Relaxed point defects in AgAlZn6Te2S6 (Cm)

Each is one defect in a periodic cell, named by the atoms that it adds and removes. Nearby atoms may have rearranged, and its site needn't be the most stable one. Unless it was free, the lattice is the bulk crystal's, which may come from another functional.

Al in place of one S atom (Ag3Al4S17Te6Zn18, charge -2, atomic moments summing to 0.5 μB), loosely relaxed in r2SCAN:
48
Lattice="-6.4599 -3.9768 -6.841 6.5288 -3.9768 -6.9059 -0.0345 -7.9537 6.8735" pbc="T T T"
Ag -0.052 -7.937 -13.467
S -0.937 -8.006 -11.13
Zn 0.146 -9.831 -10.238
Zn 0.212 -6.348 -9.961
Zn 3.294 -6.228 -8.177
Zn -3.186 -5.8 -8.22
S -0.756 -10.062 -8.064
S -0.888 -5.885 -7.938
Al 0.013 -11.936 -7.077
Te -3.923 -7.981 -6.91
S 2.512 -7.983 -6.864
Ag -0.012 -7.974 -6.698
Zn -3.739 -3.869 -4.934
Zn -3.336 -11.939 -4.68
Te 5.718 -7.976 -4.655
Zn 3.081 -7.932 -4.651
Te -0.724 -12.036 -4.574
Te -0.902 -3.948 -4.625
Zn 3.217 -3.991 -4.356
Zn 3.463 -11.868 -4.263
S -0.832 -7.969 -4.293
Zn -3.17 -7.939 -4.303
Al 2.494 -13.912 -3.569
S -3.965 -9.994 -3.465
S -4.06 -5.91 -3.541
Zn 0.122 -9.858 -3.357
S 2.467 -9.793 -3.428
Zn 0.071 -6.036 -3.397
S 2.421 -6.014 -3.43
Zn -3.227 -5.672 -1.365
Zn -3.158 -10.135 -1.263
Zn 3.334 -9.734 -1.271
Zn 3.352 -6.203 -1.281
S -0.798 -10.056 -1.195
S 5.711 -9.83 -1.224
S -0.838 -5.835 -1.234
S -0.778 -2.063 -1.149
S -4.133 -11.971 -0.323
Al -0.082 -3.967 -0.253
Al -0.097 -11.946 -0.189
S 2.502 -7.955 -0.074
Te -3.898 -7.885 -0.104
Te 2.524 -11.936 -0.027
Ag -0.054 -7.932 0.082
S -0.708 -7.867 2.504
S 2.384 -9.894 3.344
Zn 0.021 -9.799 3.531
Zn 0.174 -6.062 3.559

Al in place of one Te atom (Ag3Al4S18Te5Zn18, charge +1), relaxed in r2SCAN:
48
Lattice="-6.4599 -3.9768 -6.841 6.5288 -3.9768 -6.9059 -0.0345 -7.9537 6.8735" pbc="T T T"
Ag -0.02 -7.986 -13.545
S -0.753 -7.976 -11.168
S 2.523 -6.025 -10.357
Zn 0.188 -9.814 -10.197
Zn 0.157 -6.109 -10.235
Zn 3.525 -6.542 -8.383
S -0.786 -10.07 -8.068
S -0.844 -5.911 -8.143
Zn -3.18 -5.735 -8.102
Al -0.052 -11.945 -7.103
Te -3.911 -7.975 -6.876
S 2.459 -7.885 -6.928
Ag -0.105 -7.963 -6.752
Al 2.151 -3.941 -6.397
Te -0.613 -3.979 -4.769
Zn 3.108 -7.902 -4.683
Te 5.711 -7.936 -4.651
Zn -3.321 -3.992 -4.714
Zn -3.382 -11.969 -4.6
Te -0.772 -11.929 -4.618
Zn 3.331 -11.917 -4.356
S -0.849 -7.903 -4.363
Zn -3.18 -7.952 -4.288
Zn 3.397 -4.007 -4.332
S -4.074 -10.003 -3.458
S 2.435 -9.883 -3.471
Zn 0.069 -9.753 -3.391
S 2.461 -6.07 -3.359
S -3.99 -5.87 -3.421
Zn 0.117 -6.082 -3.336
Zn 3.444 -9.413 -1.488
Zn -3.26 -10.156 -1.286
S -0.932 -9.946 -1.295
S 5.665 -9.878 -1.223
Zn 3.316 -6.248 -1.197
S -0.833 -5.841 -1.209
Zn -3.193 -5.733 -1.221
S -0.8 -2.086 -1.215
Al -0.134 -11.892 -0.588
Al -0.06 -3.986 -0.23
S -4.046 -11.914 -0.032
S 2.419 -8.064 -0.007
Te -3.975 -7.947 -0.018
Ag -0.142 -7.945 0.14
S -0.881 -7.954 2.547
S 2.414 -9.871 3.467
Zn 0.087 -9.816 3.493
Zn 0.058 -6.093 3.507

Al in place of one Te atom (Ag3Al4S18Te5Zn18, charge +3), loosely relaxed in r2SCAN:
48
Lattice="-6.4599 -3.9768 -6.841 6.5288 -3.9768 -6.9059 -0.0345 -7.9537 6.8735" pbc="T T T"
S -0.769 -7.976 -11.136
S 2.54 -6.028 -10.346
Zn 0.207 -9.857 -10.202
Zn 0.205 -6.083 -10.216
Zn 3.52 -6.561 -8.36
Zn -3.144 -5.957 -8.277
S -0.762 -10.094 -8.082
S -0.771 -5.99 -8.112
Al -0.006 -11.963 -7.119
S 2.471 -7.944 -6.955
Te -3.905 -8.006 -6.898
Ag -0.076 -8.046 -6.704
Ag 5.865 -4.024 -6.713
Zn -3.298 -11.893 -4.669
Zn 3.15 -7.983 -4.747
Te 5.742 -7.959 -4.652
Te -0.724 -11.965 -4.623
Zn -3.291 -3.997 -4.58
Te -0.599 -3.998 -4.624
Zn 3.385 -11.947 -4.329
S -0.799 -7.983 -4.319
Zn -3.117 -7.933 -4.319
Zn 3.447 -4.036 -3.969
S -4.008 -9.992 -3.492
S 2.505 -9.913 -3.459
S 2.479 -6.068 -3.491
Zn 0.167 -9.844 -3.419
S -3.986 -5.903 -3.437
Zn 0.148 -6.178 -3.307
Zn -3.189 -9.989 -1.355
Zn 3.515 -9.574 -1.443
Zn 3.368 -6.185 -1.331
S -0.704 -10.079 -1.21
S 5.763 -9.912 -1.241
S -0.799 -5.903 -1.193
Zn -3.165 -5.748 -1.241
S -0.784 -2.117 -1.188
Al -1.316 -12.04 -0.255
Al -0.044 -4.034 -0.218
S -3.618 -11.95 -0.123
S 2.503 -7.989 -0.086
Te -3.921 -7.94 0.01
Al 1.431 -10.489 0.205
Ag -0.031 -7.962 0.166
S -0.825 -7.968 2.531
S 2.417 -9.904 3.281
Zn 0.113 -6.102 3.477
Zn 0.08 -9.774 3.566

Al in place of one Te atom (Ag3Al4S18Te5Zn18, charge +5), loosely relaxed in r2SCAN:
48
Lattice="-6.4599 -3.9768 -6.841 6.5288 -3.9768 -6.9059 -0.0345 -7.9537 6.8735" pbc="T T T"
S -0.816 -8.063 -11.105
Zn 0.221 -6.251 -10.369
S 2.527 -6.122 -10.363
Zn 0.228 -9.924 -10.165
Zn 3.63 -6.526 -8.411
Zn -3.383 -5.838 -8.163
S -0.7 -10.086 -8.036
S -0.311 -5.604 -8.008
Al 0.125 -11.943 -7.128
S 2.496 -7.866 -7.023
Te -3.789 -8.003 -6.88
Ag 0.007 -8.059 -6.733
Ag 5.944 -3.991 -6.674
Zn 3.345 -7.334 -5.031
Zn -3.397 -11.877 -4.68
Te -0.753 -11.939 -4.615
Zn -3.275 -4.119 -4.477
Te -0.639 -3.94 -4.486
S -0.808 -7.79 -4.413
Zn 3.448 -12.118 -4.347
Zn -3.152 -7.932 -4.284
Zn 3.431 -3.953 -3.795
Zn 0.176 -9.584 -3.672
S -4.044 -9.976 -3.502
S 2.496 -6.006 -3.391
S -3.989 -5.964 -3.337
Zn 0.168 -6.089 -3.243
S 2.276 -10.568 -2.905
Al 0.484 -11.736 -2.162
Zn -3.238 -9.982 -1.39
Zn 3.548 -9.537 -1.256
S -0.759 -10.036 -1.225
S 5.79 -9.884 -1.173
Zn 3.439 -6.271 -1.227
Zn -3.052 -5.711 -1.196
S -0.729 -5.868 -1.14
S -0.709 -2.066 -1.15
Al 0.039 -3.995 -0.198
S 2.486 -8.003 -0.053
S -3.664 -11.9 -0.033
Al -1.392 -11.864 -0.019
Te -3.831 -7.905 0.04
Ag -0.029 -7.919 0.193
Te -0.768 -4.013 2.27
S -0.817 -7.95 2.545
S 2.464 -9.838 3.364
Zn 0.079 -6.127 3.546
Zn 0.126 -9.716 3.575

Al in place of one Te atom (Ag3Al4S18Te5Zn18, charge -1, atomic moments summing to 0.9 μB), relaxed in r2SCAN:
48
Lattice="-6.4599 -3.9768 -6.841 6.5288 -3.9768 -6.9059 -0.0345 -7.9537 6.8735" pbc="T T T"
S -0.746 -7.961 -11.155
S 2.502 -6.034 -10.326
Zn 0.182 -9.809 -10.207
Zn 0.158 -6.104 -10.19
Zn -3.168 -5.703 -8.157
S -0.795 -10.054 -8.081
Zn 3.357 -6.135 -8.12
S -0.838 -5.86 -8.106
Al -0.052 -11.937 -7.123
S 2.486 -7.938 -6.952
Te -3.912 -7.955 -6.917
Al 2.589 -3.989 -6.895
Ag -0.07 -7.929 -6.765
Ag 6.381 -3.989 -6.735
Zn -3.421 -11.951 -4.669
Zn 3.065 -7.954 -4.699
Te 5.702 -7.937 -4.673
Zn -3.348 -3.958 -4.702
Te -0.731 -3.967 -4.729
Te -0.791 -11.941 -4.632
Zn 3.353 -3.988 -4.58
S -0.849 -7.934 -4.352
Zn 3.292 -11.936 -4.318
Zn -3.186 -7.951 -4.326
S -4.059 -9.997 -3.45
S 2.435 -9.882 -3.456
S 2.451 -6.049 -3.457
Zn 0.079 -9.793 -3.358
Zn 0.109 -6.058 -3.384
S -4.004 -5.891 -3.437
Zn -3.203 -10.189 -1.268
Zn 3.296 -6.232 -1.296
S -0.882 -10.015 -1.249
Zn 3.283 -9.79 -1.243
S 5.677 -9.839 -1.248
S -0.82 -5.862 -1.224
Zn -3.18 -5.731 -1.245
S -0.796 -2.098 -1.233
Al 0.063 -11.915 -0.425
Al -0.073 -3.981 -0.264
S 2.439 -7.982 -0.066
S -4.075 -11.925 -0.045
Te -3.958 -7.962 -0.025
Ag -0.113 -7.978 0.138
S -0.896 -7.946 2.547
S 2.416 -9.87 3.403
Zn 0.082 -9.827 3.485
Zn 0.058 -6.084 3.513

Al in place of one Te atom (Ag3Al4S18Te5Zn18, charge -3), relaxed in r2SCAN:
48
Lattice="-6.4599 -3.9768 -6.841 6.5288 -3.9768 -6.9059 -0.0345 -7.9537 6.8735" pbc="T T T"
S -0.779 -7.959 -11.137
S 2.485 -6.055 -10.366
Zn 0.154 -9.813 -10.232
Zn 0.161 -6.125 -10.162
Zn -3.161 -5.686 -8.158
S -0.771 -10.036 -8.08
S -0.84 -5.825 -8.079
Zn 3.281 -5.988 -8.043
Al 0.003 -11.916 -7.132
S 2.503 -7.99 -7.019
Te -3.886 -7.959 -6.929
Ag -0.033 -7.887 -6.766
Ag 6.257 -3.985 -6.752
Zn 3.029 -7.951 -4.775
Zn -3.416 -11.949 -4.681
Te 5.699 -7.948 -4.704
Te -0.805 -3.978 -4.695
Zn 3.226 -3.976 -4.67
Zn -3.412 -3.943 -4.719
Te -0.776 -11.946 -4.636
S -0.849 -7.938 -4.351
Zn -3.182 -7.953 -4.339
Zn 3.285 -11.909 -4.207
S -4.042 -9.986 -3.454
S 2.427 -9.816 -3.494
Zn 0.115 -6.056 -3.386
S 2.445 -6.078 -3.45
S -4.025 -5.918 -3.449
Zn 0.092 -9.799 -3.337
Zn -3.198 -10.204 -1.256
S 5.736 -9.775 -1.266
Zn 3.316 -6.239 -1.312
Zn -3.155 -5.761 -1.267
S -0.879 -10.063 -1.233
S -0.791 -5.896 -1.215
S -0.758 -2.146 -1.249
Zn 3.213 -9.904 -1.14
Al 0.197 -11.927 -0.323
Al -0.042 -3.994 -0.29
S -4.132 -11.933 -0.063
Al 2.65 -11.935 -0.104
S 2.452 -7.914 -0.054
Te -3.915 -7.967 0.005
Ag -0.085 -8.041 0.147
S -0.892 -7.945 2.558
S 2.407 -9.83 3.42
Zn 0.08 -9.843 3.492
Zn 0.07 -6.075 3.521

Al in place of one Te atom (Ag3Al4S18Te5Zn18, charge +2, atomic moments summing to 0.5 μB), loosely relaxed in r2SCAN:
48
Lattice="-6.4599 -3.9768 -6.841 6.5288 -3.9768 -6.9059 -0.0345 -7.9537 6.8735" pbc="T T T"
S -0.757 -7.972 -11.135
S 2.522 -5.982 -10.329
Zn 0.194 -9.87 -10.198
Zn 0.191 -6.063 -10.198
Zn 3.509 -6.434 -8.329
Zn -3.136 -5.927 -8.246
S -0.753 -10.091 -8.077
S -0.764 -5.963 -8.083
Al -0.011 -11.974 -7.125
S 2.48 -7.89 -6.978
Te -3.892 -8.031 -6.927
Ag -0.061 -8.033 -6.701
Ag 5.793 -3.99 -6.729
Zn 3.13 -7.976 -4.759
Zn -3.327 -11.894 -4.714
Te 5.733 -7.958 -4.671
Te -0.736 -11.96 -4.64
Te -0.676 -4.036 -4.588
Zn -3.325 -3.977 -4.55
Zn 3.363 -11.893 -4.34
S -0.797 -8.006 -4.315
Zn -3.113 -7.929 -4.342
Zn 3.446 -4.02 -3.982
S -4.01 -9.99 -3.517
S 2.517 -9.87 -3.497
S 2.476 -6.055 -3.502
Zn 0.199 -9.855 -3.398
S -4.007 -5.913 -3.436
Zn 0.139 -6.196 -3.308
Zn -3.172 -9.963 -1.387
Zn 3.386 -6.285 -1.35
Zn 3.472 -10.083 -1.338
S 5.802 -9.903 -1.268
S -0.71 -10.065 -1.211
S -0.807 -5.885 -1.196
Zn -3.171 -5.718 -1.244
S -0.763 -2.095 -1.195
Al -1.302 -11.995 -0.229
Al -0.039 -4.017 -0.229
S -3.619 -11.919 -0.106
S 2.523 -8.057 -0.11
Te -3.926 -7.918 -0.011
Al 1.602 -10.423 0.238
Ag -0.011 -7.93 0.189
S -0.845 -7.968 2.548
S 2.428 -9.897 3.318
Zn 0.078 -9.812 3.52
Zn 0.113 -6.101 3.47

Al in place of one Te atom (Ag3Al4S18Te5Zn18, charge +4, atomic moments summing to 0.5 μB), loosely relaxed in r2SCAN:
48
Lattice="-6.4599 -3.9768 -6.841 6.5288 -3.9768 -6.9059 -0.0345 -7.9537 6.8735" pbc="T T T"
S -0.745 -7.997 -11.121
S 2.567 -6.049 -10.366
Zn 0.207 -9.89 -10.21
Zn 0.229 -6.11 -10.204
Zn 3.535 -6.568 -8.37
Zn -3.103 -6.043 -8.268
S -0.777 -10.134 -8.087
S -0.748 -6.029 -8.101
Al 0.029 -11.969 -7.108
S 2.448 -7.936 -6.978
Te -3.895 -8.075 -6.885
Ag -0.095 -8.1 -6.695
Ag 5.938 -3.954 -6.681
Zn 3.157 -8.024 -4.794
Zn -3.237 -11.961 -4.657
Te -0.623 -4 -4.651
Te -0.684 -11.98 -4.607
Zn -3.336 -4.028 -4.619
Zn 3.417 -11.998 -4.377
Zn -3.103 -7.969 -4.303
S -0.79 -8.004 -4.306
Zn 3.494 -4.088 -3.905
S -3.962 -10.051 -3.512
S 2.547 -9.959 -3.505
S 2.51 -6.124 -3.486
S -3.992 -5.94 -3.47
Zn 0.218 -9.843 -3.41
Zn 0.2 -6.191 -3.379
Zn 0.152 -1.871 -3.221
Zn 3.6 -9.451 -1.579
Zn -3.261 -10.024 -1.344
S 5.798 -9.91 -1.267
Zn 3.349 -6.244 -1.311
Zn -3.205 -5.714 -1.288
S -0.833 -5.745 -1.335
S -0.662 -10.079 -1.173
S -0.783 -2.051 -1.149
Al -1.316 -12.067 -0.293
S -3.619 -11.998 -0.151
Al -0.024 -3.978 -0.227
S 2.436 -8.163 -0.062
Te -3.886 -7.93 -0.021
Ag -0.225 -7.565 0.153
Al 0.854 -9.922 0.655
Te -0.78 -4.021 2.241
S -0.746 -8.031 2.505
S 2.438 -9.959 3.288
Zn 0.182 -6.114 3.463

Al in place of one Te atom (Ag3Al4S18Te5Zn18, charge -2, atomic moments summing to 0.5 μB), relaxed in r2SCAN:
48
Lattice="-6.4599 -3.9768 -6.841 6.5288 -3.9768 -6.9059 -0.0345 -7.9537 6.8735" pbc="T T T"
S -0.723 -7.955 -11.16
S 2.529 -6.068 -10.314
Zn 0.187 -9.816 -10.22
Zn 0.202 -6.108 -10.186
Zn -3.15 -5.691 -8.16
S -0.775 -10.055 -8.089
S -0.82 -5.829 -8.112
Zn 3.226 -6.1 -7.958
Al -0.045 -11.952 -7.135
S 2.48 -8.067 -6.952
Te -3.902 -7.94 -6.932
Al 2.663 -4.013 -6.934
Ag -0.056 -7.904 -6.783
Ag 6.312 -4.005 -6.783
Te -0.719 -3.959 -4.76
Zn -3.429 -11.942 -4.67
Zn 3.046 -7.981 -4.713
Te 5.701 -7.946 -4.688
Zn -3.342 -3.941 -4.717
Te -0.793 -11.949 -4.635
Zn 3.375 -3.939 -4.624
S -0.844 -7.935 -4.366
Zn 3.274 -11.931 -4.25
Zn -3.182 -7.953 -4.338
S 2.462 -6.039 -3.493
S -3.996 -5.903 -3.452
S -4.059 -9.987 -3.444
S 2.429 -9.861 -3.418
Zn 0.087 -9.797 -3.366
Zn 0.121 -6.046 -3.414
Zn -3.207 -10.204 -1.259
S -0.887 -10.023 -1.258
S 5.637 -9.819 -1.253
Zn 3.32 -6.191 -1.343
Zn -3.142 -5.779 -1.271
S -0.808 -2.137 -1.255
S -0.785 -5.879 -1.244
Zn 3.116 -9.807 -1.065
Al 0.157 -11.891 -0.442
Al -0.063 -3.981 -0.288
S -4.099 -11.937 -0.052
Te -3.947 -7.982 -0.002
S 2.424 -7.847 -0.047
Ag -0.114 -8.005 0.148
S -0.905 -7.944 2.556
S 2.415 -9.851 3.41
Zn 0.075 -9.836 3.493
Zn 0.046 -6.08 3.534

Al in place of one Ag atom (Ag2Al4S18Te6Zn18, charge +2), loosely relaxed in r2SCAN:
48
Lattice="-6.4599 -3.9768 -6.841 6.5288 -3.9768 -6.9059 -0.0345 -7.9537 6.8735" pbc="T T T"
Al 0.051 -7.953 -13.67
S -0.7 -7.955 -11.484
Zn 0.171 -9.857 -10.256
Zn 0.143 -6.036 -10.254
S 2.485 -6.022 -10.302
S -0.772 -10.093 -8.122
Zn 3.314 -6.177 -8.115
S -0.835 -5.897 -8.113
Zn -3.194 -5.786 -8.142
Al 0.003 -11.942 -7.088
Te -3.88 -7.966 -6.864
S 2.498 -7.946 -6.938
Ag -0.061 -7.992 -6.721
Zn -3.413 -11.943 -4.695
Zn 3.067 -7.952 -4.698
Te -0.794 -11.891 -4.627
Te 5.693 -7.994 -4.604
Zn -3.438 -3.987 -4.583
Te -0.832 -3.97 -4.62
Zn 3.262 -3.985 -4.416
Zn 3.304 -11.929 -4.328
Zn -3.147 -7.956 -4.265
S -0.82 -7.942 -4.31
S 2.471 -6 -3.474
S -4.042 -10.027 -3.436
S 2.465 -9.879 -3.448
S -4.037 -5.912 -3.397
Zn 0.113 -9.782 -3.304
Zn 0.113 -6.077 -3.344
Zn -3.217 -10.147 -1.274
Zn 3.261 -9.739 -1.271
Zn 3.325 -6.21 -1.297
S -0.875 -10.051 -1.185
S -0.794 -5.769 -1.201
Zn -3.152 -5.718 -1.226
S 5.744 -10.025 -1.105
S -0.741 -1.91 -1.077
Al -0.15 -11.952 -0.261
Al -0.023 -3.948 -0.163
Te 2.48 -11.937 -0.075
S 2.462 -7.959 -0.089
S -4.232 -11.935 0.01
Te -3.926 -7.958 -0.016
Ag -0.097 -7.931 0.121
S -0.887 -7.956 2.538
S 2.424 -9.896 3.395
Zn 0.08 -9.797 3.473
Zn 0.104 -6.15 3.516

Al in place of one Ag atom (Ag2Al4S18Te6Zn18, charge +1, atomic moments summing to 0.5 μB), relaxed in r2SCAN:
48
Lattice="-6.4599 -3.9768 -6.841 6.5288 -3.9768 -6.9059 -0.0345 -7.9537 6.8735" pbc="T T T"
S -0.707 -7.953 -11.295
S 2.5 -6.027 -10.301
Zn 0.179 -9.845 -10.212
Zn 0.158 -6.053 -10.201
S -0.777 -9.984 -8.091
Zn 3.381 -6.208 -8.13
S -0.856 -5.845 -8.092
Zn -3.239 -5.741 -8.112
Al 0.001 -11.839 -7.109
Te -3.887 -7.97 -6.864
S 2.501 -7.957 -6.95
Al 6.252 -3.969 -6.857
Ag -0.046 -7.906 -6.722
Zn -3.405 -11.944 -4.694
Zn 3.078 -7.959 -4.708
Te -0.834 -3.982 -4.652
Te -0.784 -11.908 -4.626
Te 5.708 -7.967 -4.648
Zn -3.462 -3.976 -4.645
Zn 3.329 -3.986 -4.371
Zn 3.315 -11.925 -4.315
Zn -3.151 -7.963 -4.267
S -0.824 -7.951 -4.321
S 2.463 -6.01 -3.475
S -4.026 -10.029 -3.422
S 2.458 -9.871 -3.441
Zn 0.106 -6.084 -3.353
S -4.024 -5.908 -3.409
Zn 0.1 -9.795 -3.311
Zn 3.332 -9.711 -1.278
Zn 3.327 -6.197 -1.294
Zn -3.248 -10.184 -1.227
S -0.88 -10.066 -1.185
S 5.745 -9.779 -1.225
S -0.794 -5.911 -1.198
Zn -3.145 -5.734 -1.235
S -0.745 -2.148 -1.188
Al -0.075 -11.94 -0.263
Al -0.032 -4.06 -0.221
Te 2.57 -11.938 -0.071
S 2.466 -7.955 -0.089
S -4.335 -11.934 0
Te -3.923 -7.949 -0.007
Ag -0.082 -8.007 0.169
S -0.876 -7.959 2.576
S 2.432 -9.896 3.397
Zn 0.086 -9.834 3.476
Zn 0.107 -6.101 3.491

Al in place of one Zn atom (Ag3Al4S18Te6Zn17, charge +1), loosely relaxed in r2SCAN:
48
Lattice="-6.4599 -3.9768 -6.841 6.5288 -3.9768 -6.9059 -0.0345 -7.9537 6.8735" pbc="T T T"
Ag -0.024 -7.921 -13.573
S -0.833 -7.938 -11.189
S 2.483 -6.037 -10.344
Zn 0.128 -9.803 -10.226
Zn 0.13 -6.083 -10.217
Zn 3.326 -6.205 -8.173
S -0.761 -10.036 -8.076
S -0.792 -5.856 -8.069
Zn -3.147 -5.732 -8.089
Al -0.035 -11.926 -7.115
S 2.499 -7.951 -6.955
Te -3.891 -7.965 -6.904
Ag -0.048 -7.954 -6.715
Zn -3.416 -11.885 -4.717
Zn 3.075 -7.96 -4.712
Te 5.705 -7.96 -4.673
Zn -3.429 -3.988 -4.671
Te -0.805 -11.933 -4.624
Te -0.773 -3.97 -4.625
Zn 3.262 -11.938 -4.34
Zn -3.182 -7.945 -4.298
S -0.846 -7.942 -4.325
Zn 3.294 -4.014 -4.336
S 2.453 -9.881 -3.462
S -4.026 -10.003 -3.421
Zn 0.098 -9.808 -3.36
S 2.447 -6.042 -3.446
S -4.049 -5.897 -3.427
Zn 0.114 -6.124 -3.307
Zn 3.318 -9.71 -1.288
Zn 3.354 -6.209 -1.28
S -0.782 -2.089 -1.255
Zn -3.155 -10.179 -1.239
S -0.805 -10.03 -1.202
S 5.679 -9.835 -1.235
S -0.818 -5.872 -1.187
Zn -3.183 -5.739 -1.25
Al -0.056 -11.92 -0.279
Al -0.04 -4.003 -0.247
Te 2.561 -11.938 -0.061
S 2.442 -7.953 -0.095
S -4.044 -11.924 -0.035
Te -3.938 -7.962 -0.022
Ag -0.09 -7.965 0.164
S -0.856 -7.987 2.603
S 2.337 -9.856 3.414
Al 0.051 -9.818 3.524
Zn 0.109 -6.06 3.557
